Relaxed surfaces of RbNaPbO3 (Cmcm)

Miller indices refer to the conventional cell with roughly a = 6.0 Å, b = 11.6 Å, c = 5.9 Å. A slab's termination, or an adsorbate's site, needn't be the most stable one. Unless it was free, the lattice is the bulk crystal's, which may come from another functional.

A (110) slab (4 Na, 12 O, 4 Pb and 4 Rb atoms), relaxed in r2SCAN:
24
Lattice="5.9606 0 0 0 6.6078 0 0 0 25.8739" pbc="T T F"
Na 4.47 0.572 8.13
O 4.47 5.169 8.898
O 3.007 1.915 9.112
O 5.934 1.915 9.112
Rb 1.49 5.531 9.196
Pb 4.47 3.351 9.807
Pb 1.49 2.169 10.624
O 0.015 3.585 11.387
O 2.965 3.585 11.387
Rb 4.47 6.587 11.604
O 1.49 0.414 11.671
Na 1.49 4.965 12.651
Na 4.47 3.382 13.223
O 4.47 1.325 14.203
Rb 1.49 1.76 14.27
O 2.996 4.762 14.487
O 5.945 4.762 14.487
Pb 4.47 6.178 15.25
Pb 1.49 4.996 16.067
Rb 4.47 2.816 16.678
O 0.026 6.432 16.762
O 2.954 6.432 16.762
O 1.49 3.177 16.976
Na 1.49 1.167 17.744

A (101) slab (10 Na, 30 O, 10 Pb and 10 Rb atoms), relaxed in r2SCAN:
60
Lattice="8.5028 0 0 0 11.7424 0 0 0 24.5443" pbc="T T F"
O 7.702 0.261 7.806
O 3.451 5.61 7.806
O 2.864 0.242 7.949
O 7.115 5.629 7.949
Na 1.26 6.811 7.94
Na 5.512 10.803 7.94
Rb 0.964 2.876 8.083
Rb 5.215 2.995 8.083
Pb 5.202 6.618 8.115
Pb 0.95 10.996 8.115
O 5.359 8.613 8.295
O 1.108 9.001 8.295
Pb 3.135 0.718 10.088
Na 7.366 0.865 10.104
O 3.143 2.757 10.081
O 7.394 3.115 10.081
Na 3.115 5.006 10.104
Pb 7.386 5.154 10.088
O 0.886 5.954 10.107
O 5.137 11.66 10.107
O 5.366 5.902 10.174
Rb 3.168 8.762 10.207
Rb 7.42 8.852 10.207
O 1.115 11.712 10.174
O 3.243 0.13 12.214
O 7.494 5.741 12.214
O 7.203 0.13 12.33
Rb 0.972 2.71 12.272
Rb 5.223 3.161 12.272
O 2.952 5.741 12.33
Pb 0.972 6.544 12.272
Na 5.223 6.757 12.272
O 0.972 8.576 12.272
O 5.223 9.037 12.272
Na 0.972 10.857 12.272
Pb 5.223 11.069 12.272
Rb 7.278 8.762 14.338
Rb 3.026 8.852 14.338
Na 3.08 0.865 14.44
Na 7.331 5.006 14.44
O 5.08 5.902 14.37
O 1.058 5.954 14.437
O 0.828 11.712 14.37
O 5.309 11.66 14.437
Pb 7.311 0.718 14.457
O 7.303 2.757 14.463
O 3.052 3.115 14.463
Pb 3.06 5.154 14.457
O 5.087 8.613 16.25
O 0.835 9.001 16.25
Pb 5.244 6.618 16.43
Pb 0.993 10.996 16.43
Rb 0.98 2.876 16.461
Rb 5.231 2.995 16.461
O 7.582 0.242 16.595
O 3.331 5.629 16.595
Na 0.683 6.811 16.604
Na 4.934 10.803 16.604
O 2.744 0.261 16.738
O 6.995 5.61 16.738

A (201) slab (8 Na, 24 O, 8 Pb and 8 Rb atoms), relaxed in r2SCAN:
48
Lattice="8.899 0 0 -1.1518 8.8241 0 0 0 26.528" pbc="T T F"
O 1.138 7.374 7.964
Na 8.159 2.244 8.656
Rb 3.884 8.271 8.72
Pb 1.672 5.518 8.824
O 0.17 4.175 8.906
O 3.662 5.108 9.079
O 8.501 0.071 9.199
Rb 6.779 5.652 9.748
Na 4.217 2.948 9.83
Pb 0.489 8.419 9.775
O 2.952 1.14 9.952
O 6.566 2.121 10.438
O 1.474 6.669 10.655
Pb 7.568 0.283 11.18
O 5.054 7.599 11.274
Na 3.596 5.873 11.373
Rb 1.184 3.042 11.476
O -0.505 8.524 11.78
O 4.374 3.707 12.015
Pb 6.393 3.139 12.422
O 7.696 4.699 12.419
Rb 3.898 0.227 12.545
Na 0.331 6.364 12.573
O 7.439 1.378 13.067
O 2.514 5.51 13.461
Na 0.723 0.523 13.955
Rb 6.055 6.661 13.983
O 2.257 2.189 14.109
Pb 3.559 3.748 14.106
O 5.579 3.181 14.513
O 0.407 7.188 14.748
Rb -0.131 3.845 15.052
Na 6.357 1.015 15.155
Pb 2.385 6.605 15.349
O 3.747 8.113 15.254
O 8.479 0.219 15.874
O 3.386 4.767 16.09
O 7.001 5.748 16.577
Na 5.736 3.94 16.698
Rb 3.173 1.236 16.78
Pb -0.587 7.293 16.753
O 1.451 6.816 17.329
O 6.29 1.78 17.449
O 0.884 2.713 17.622
Pb 8.281 1.37 17.705
Rb 4.917 7.441 17.808
Na 1.793 4.644 17.872
O 7.663 8.338 18.564

A (131) slab (8 Na, 24 O, 8 Pb and 8 Rb atoms), relaxed in r2SCAN:
48
Lattice="8.5028 0 0 2.0162 8.6676 0 0 0 27.1368" pbc="T T F"
O 5.355 3.419 8.294
O 9.441 7.532 8.649
O 5.473 7.199 8.735
Pb 7.497 7.55 9.223
Na 3.168 7.671 9.198
Rb 3.363 1.825 9.254
Rb 7.419 1.898 9.292
Pb 5.371 5.068 9.421
Na 9.657 5.264 9.378
O 7.446 5.553 9.949
O 3.324 5.567 10.002
O 5.344 0.36 10.64
O 1.161 0.628 10.767
O 1.252 3.936 11.31
O 5.32 4.224 11.483
Pb 3.256 4.539 11.925
Na 7.558 4.633 12.041
Rb 9.645 7.584 12.114
Pb 1.173 1.989 12.284
Na 5.441 1.951 12.252
Rb 5.334 7.638 12.287
O 3.201 2.528 12.793
O 7.673 2.49 12.95
O 3.156 5.904 13.431
O 7.655 6.163 13.706
O 1.122 0.91 14.187
O 5.594 0.872 14.344
Rb 5.477 4.429 14.849
Na 3.354 1.449 14.885
Pb 7.622 1.411 14.853
Rb 1.167 4.483 15.023
Na 3.253 7.434 15.096
Pb 7.556 7.529 15.212
O 5.491 7.843 15.653
O 9.559 8.131 15.827
O 7.634 2.772 16.369
O 3.451 3.04 16.497
O 7.487 6.501 17.135
O 3.365 6.515 17.188
Pb 5.44 7 17.716
Rb 1.376 1.502 17.845
Na 9.657 6.803 17.758
Rb 5.432 1.575 17.883
Na 7.643 4.397 17.938
Pb 3.314 4.518 17.914
O 5.338 4.869 18.402
O 1.37 4.536 18.487
O 5.456 8.648 18.843
